Relaxed structures: GaAs/MgS on In0.3125Ga0.6875As(110)

Each layer is strained to the substrate's lattice, and an alloy is one quasirandom cell.

A superlattice of the two layers (As8Ga8Mg8S8), relaxed in r2SCAN:
32
Lattice="4.092 0 0 0 5.787 0 0 0 31.4533" pbc="T T T"
As 2.046 4.467 0.954
Ga 0 0.054 1.059
As 0 1.633 2.942
Ga 2.046 3.063 2.957
Ga 0 0.146 4.919
As 2.046 4.509 4.945
As 0 1.615 6.9
Ga 2.046 3.037 6.92
Ga 0 0.144 8.877
As 2.046 4.509 8.896
As 0 1.617 10.85
Ga 2.046 3.041 10.875
Ga 0 0.171 12.838
As 2.046 4.527 12.853
Ga 2.046 2.949 14.737
As 0 1.575 14.842
S 2.046 4.228 16.77
Mg 0 5.652 16.801
Mg 2.046 2.705 18.722
S 0 1.318 18.78
S 2.046 4.21 20.674
Mg 0 5.611 20.717
Mg 2.046 2.725 22.634
S 0 1.323 22.663
S 2.046 4.216 24.587
Mg 0 5.619 24.615
Mg 2.046 2.717 26.532
S 0 1.316 26.576
S 2.046 4.21 28.469
Mg 0 5.598 28.527
Mg 2.046 2.757 30.448
S 0 1.333 30.479
